Relaxed structures from a DFT study of a free-standing (100) film of 6 cation layers cut from polar orthorhombic (Pca21) ZrO2; polar axis c, at +3% biaxial strain, bare

They can include metastable forms, forms that only their symmetry keeps from distorting, and reference structures, such as a clean host or a free molecule. Many lattices were held, and may come from another functional. Learned potentials proposed many of the starting structures, and made any amorphous part.

A bulk crystal (ZrO2), relaxed in r2SCAN+rVV10 with the lattice of the film's plane held:
{"group": "Pca2_1", "cell": {"a": 5.168, "b": 5.214, "c": 5.237}, "sites": [["O", "4a", 0.1388, 0.0633, 0.5974], ["O", "4a", 0.2286, 0.5326, 0.0028], ["Zr", "4a", 0.0282, 0.2644, 0.2488]]}

A film (24 O and 12 Zr atoms), relaxed in r2SCAN+rVV10:
36
Lattice="5.2141 0 0 0 5.2372 0 0 0 29.2" pbc="T T F"
O 3.23 2.016 7.015
O 0.584 4.681 7.143
Zr 1.974 3.268 7.881
Zr 4.545 0.712 7.987
O 0.501 2.206 8.773
O 3.049 4.753 8.775
O 2.873 2.369 9.685
O 0.084 5.21 9.875
Zr 3.836 3.929 10.622
Zr 1.302 1.402 10.709
O 0.21 2.94 11.476
O 2.673 0.032 11.66
O 2.681 2.682 12.196
O 0.178 0.393 12.47
Zr 1.329 3.972 13.142
Zr 3.842 1.37 13.374
O 4.885 3.108 14.041
O 2.46 0.077 14.343
O 2.4 2.711 14.741
O 4.912 0.51 15.104
Zr 3.805 3.993 15.723
Zr 1.321 1.393 16
O 0.27 3.149 16.624
O 2.666 0.078 16.975
O 2.775 2.706 17.282
O 0.168 0.493 17.739
Zr 1.388 4.037 18.243
Zr 3.845 1.486 18.692
O 5.212 2.939 19.276
O 2.155 0.37 19.588
O 2.604 3.014 19.811
O 4.563 0.715 20.572
Zr 1.078 1.958 20.897
Zr 2.932 4.662 21.24
O 1.29 3.608 21.918
O 2.183 0.906 22.185

A film (24 O and 12 Zr atoms), relaxed in r2SCAN+rVV10:
36
Lattice="5.2141 0 0 0 5.2372 0 0 0 29.2" pbc="T T F"
O 4.7 1.088 7.02
O 2.096 3.715 7.013
Zr 3.348 2.453 7.865
Zr 0.741 5.067 7.872
O 2.227 0.961 8.691
O 4.842 3.563 8.703
O 5.137 0.632 9.741
O 2.523 3.267 9.729
Zr 1.431 1.789 10.591
Zr 4.038 4.397 10.603
O 2.557 0.341 11.475
O 5.156 2.939 11.49
O 4.962 0.092 12.389
O 2.363 2.731 12.373
Zr 3.462 1.255 13.277
Zr 0.857 3.864 13.292
O 4.916 2.447 14.197
O 2.308 5.081 14.188
O 2.455 2.299 15.011
O 5.076 4.901 15.026
Zr 1.272 0.828 15.931
Zr 3.877 3.442 15.931
O 0.098 2.311 16.842
O 2.705 4.928 16.836
O 2.876 2.498 17.702
O 0.274 5.123 17.709
Zr 4.337 1.309 18.596
Zr 1.729 3.926 18.593
O 2.812 0.181 19.457
O 0.202 2.805 19.461
O 5.105 0.516 20.511
O 2.499 3.13 20.508
Zr 0.998 2.023 21.337
Zr 3.605 4.64 21.335
O 2.353 0.663 22.185
O 4.961 3.283 22.187

A film (24 O and 12 Zr atoms), relaxed in r2SCAN+rVV10:
36
Lattice="5.2141 0 0 0 5.2372 0 0 0 29.2" pbc="T T F"
O 2.483 3.863 7.004
O 5.031 1.025 7.3
Zr 3.738 2.603 7.894
Zr 1.184 5.057 8.109
O 2.449 1.313 8.639
O 0.075 3.448 9.011
O 2.755 3.715 9.586
O 0.403 0.572 10.024
Zr 1.608 2.221 10.475
Zr 4.226 4.557 10.819
O 2.999 0.95 11.252
O 0.085 2.954 11.761
O 2.644 3.335 12.161
O 4.963 0.102 12.687
Zr 3.753 1.77 13.09
Zr 1.15 4.076 13.479
O 2.35 0.504 13.873
O 0.049 2.49 14.424
O 2.7 2.891 14.777
O 0.4 4.877 15.328
Zr 1.599 1.306 15.721
Zr 4.211 3.611 16.11
O 3.001 0.042 16.513
O 0.105 2.045 17.04
O 2.664 2.427 17.439
O 4.964 4.43 17.948
Zr 3.739 0.824 18.38
Zr 1.142 3.161 18.726
O 2.346 4.811 19.175
O 5.209 1.666 19.614
O 2.674 1.935 20.189
O 0.3 4.07 20.56
Zr 1.563 0.327 21.09
Zr 4.224 2.781 21.306
O 2.93 4.358 21.899
O 0.264 1.52 22.196
